Relaxed crystal structures

CdIn4As4S (R3m), relaxed in r2SCAN+rVV10:
{"group": "R3m", "cell": {"a": 4.275, "c": 52.262}, "sites": [["Cd", "3a", 0, 0, 0], ["In", "3a", 0, 0, 0.1996], ["In", "3a", 0, 0, 0.3983], ["In", "3a", 0, 0, 0.6003], ["In", "3a", 0, 0, 0.7988], ["As", "3a", 0, 0, 0.1489], ["As", "3a", 0, 0, 0.5496], ["As", "3a", 0, 0, 0.7481], ["As", "3a", 0, 0, 0.9504], ["S", "3a", 0, 0, 0.3504]]}

Sr2Mg2As2S (R-3m), relaxed in r2SCAN+rVV10:
{"group": "R-3m", "cell": {"a": 4.363, "c": 32.478}, "sites": [["S", "3a", 0, 0, 0], ["Sr", "6c", 0, 0, 0.3857], ["As", "6c", 0, 0, 0.221], ["Mg", "6c", 0, 0, 0.1375]]}

Ba2Mg2As2S (R-3m), relaxed in r2SCAN+rVV10:
{"group": "R-3m", "cell": {"a": 4.482, "c": 34.293}, "sites": [["S", "3a", 0, 0, 0], ["Ba", "6c", 0, 0, 0.3875], ["As", "6c", 0, 0, 0.2176], ["Mg", "6c", 0, 0, 0.139]]}

Ca2Zn2As2S (R-3m), relaxed in r2SCAN+rVV10:
{"group": "R-3m", "cell": {"a": 4.1, "c": 30.616}, "sites": [["S", "3a", 0, 0, 0], ["Ca", "6c", 0, 0, 0.3858], ["As", "6c", 0, 0, 0.2216], ["Zn", "6c", 0, 0, 0.1371]]}

Li5GaAs2S (I-4m2), relaxed in r2SCAN+rVV10:
{"group": "I-4m2", "cell": {"a": 4.114, "c": 17.863}, "sites": [["S", "2a", 0, 0, 0], ["Ga", "2c", 0, 0.5, 0.25], ["Li", "2d", 0, 0.5, 0.75], ["As", "4e", 0, 0, 0.3324], ["Li", "4f", 0, 0.5, 0.0751], ["Li", "4f", 0, 0.5, 0.9177]]}

Ca2Be2As2S (R-3m), relaxed in r2SCAN+rVV10:
{"group": "R-3m", "cell": {"a": 3.902, "c": 30.228}, "sites": [["S", "3a", 0, 0, 0], ["Ca", "6c", 0, 0, 0.3884], ["As", "6c", 0, 0, 0.2157], ["Be", "6c", 0, 0, 0.1391]]}

Ca3Be2As2S2 (R-3m), relaxed in r2SCAN+rVV10:
{"group": "R-3m", "cell": {"a": 3.925, "c": 40.111}, "sites": [["Ca", "3a", 0, 0, 0], ["S", "6c", 0, 0, 0.2919], ["Ca", "6c", 0, 0, 0.4161], ["As", "6c", 0, 0, 0.1297], ["Be", "6c", 0, 0, 0.1874]]}

SrLaAsS (R3m), relaxed in r2SCAN+rVV10:
{"group": "R3m", "cell": {"a": 4.338, "c": 21.111}, "sites": [["La", "3a", 0, 0, 0], ["As", "3a", 0, 0, 0.7437], ["Sr", "3a", 0, 0, 0.4989], ["S", "3a", 0, 0, 0.2513]]}

Sr4As2S (I-42d), relaxed in r2SCAN+rVV10:
{"group": "I-42d", "cell": {"a": 9.303, "c": 9.328}, "sites": [["S", "4a", 0, 0, 0], ["As", "8d", 0.3687, 0.25, 0.125], ["Sr", "16e", 0.0691, 0.3156, 0.9405]]}

Sr3Zn2As2S2 (R-3m), relaxed in r2SCAN+rVV10:
{"group": "R-3m", "cell": {"a": 4.218, "c": 42.623}, "sites": [["Sr", "3a", 0, 0, 0], ["S", "6c", 0, 0, 0.2923], ["Sr", "6c", 0, 0, 0.4153], ["As", "6c", 0, 0, 0.128], ["Zn", "6c", 0, 0, 0.1885]]}

LiCa3AlAs2S2 (R3m), relaxed in r2SCAN+rVV10:
{"group": "R3m", "cell": {"a": 4.097, "c": 40.405}, "sites": [["Ca", "3a", 0, 0, 0], ["S", "3a", 0, 0, 0.7087], ["Ca", "3a", 0, 0, 0.4131], ["As", "3a", 0, 0, 0.128], ["Al", "3a", 0, 0, 0.8197], ["Li", "3a", 0, 0, 0.1949], ["As", "3a", 0, 0, 0.8782], ["Ca", "3a", 0, 0, 0.5869], ["S", "3a", 0, 0, 0.2954]]}

LiCa3AlAs2S2 (P2/m), relaxed in r2SCAN+rVV10:
{"group": "P2/m", "cell": {"a": 7.138, "b": 4.072, "c": 13.649, "beta": 99.94}, "sites": [["Ca", "1a", 0, 0, 0], ["Ca", "1e", 0.5, 0.5, 0], ["S", "2m", 0.7072, 0, 0.1197], ["S", "2n", 0.2061, 0.5, 0.1204], ["Ca", "2m", 0.4107, 0, 0.2388], ["Ca", "2n", 0.915, 0.5, 0.2406], ["As", "2m", 0.119, 0, 0.3793], ["As", "2n", 0.6265, 0.5, 0.3722], ["Al", "2m", 0.8101, 0, 0.4355], ["Li", "2n", 0.314, 0.5, 0.4354]]}

LiCa3AlAs2S2 (P21/c), relaxed in r2SCAN+rVV10:
{"group": "P2_1/c", "cell": {"a": 13.639, "b": 8.231, "c": 7.089, "beta": 99.99}, "sites": [["Ca", "4e", 0.0007, 0.125, 0.2487], ["S", "4e", 0.1199, 0.1228, 0.9552], ["S", "4e", 0.12, 0.627, 0.9579], ["Ca", "4e", 0.238, 0.123, 0.6587], ["Ca", "4e", 0.2412, 0.627, 0.6682], ["As", "4e", 0.3726, 0.1306, 0.3656], ["As", "4e", 0.3788, 0.6186, 0.3859], ["Al", "4e", 0.4356, 0.1322, 0.0599], ["Li", "4e", 0.4348, 0.6174, 0.063]]}

Sr3Zn2As2S2 (C2/c), relaxed in r2SCAN+rVV10:
{"group": "C2/c", "cell": {"a": 13.213, "b": 10.23, "c": 6.608, "beta": 91.24}, "sites": [["Sr", "8f", 0.1259, 0.129, 0.5411], ["Sr", "4e", 0, 0.4067, 0.25], ["Zn", "8f", 0.2934, 0.1313, 0.0796], ["As", "8f", 0.1102, 0.1742, 0.031], ["S", "8f", 0.3424, 0.0792, 0.431]]}

Sr3Zn2As2S2 (R-3m), relaxed in r2SCAN+rVV10:
{"group": "R-3m", "cell": {"a": 4.217, "c": 85.267}, "sites": [["S", "3a", 0, 0, 0], ["Sr", "6c", 0, 0, 0.3538], ["As", "6c", 0, 0, 0.2898], ["Zn", "6c", 0, 0, 0.0519], ["Zn", "6c", 0, 0, 0.2596], ["As", "6c", 0, 0, 0.0822], ["Sr", "6c", 0, 0, 0.4385], ["S", "6c", 0, 0, 0.2077], ["Sr", "6c", 0, 0, 0.1462], ["S", "3b", 0, 0, 0.5]]}
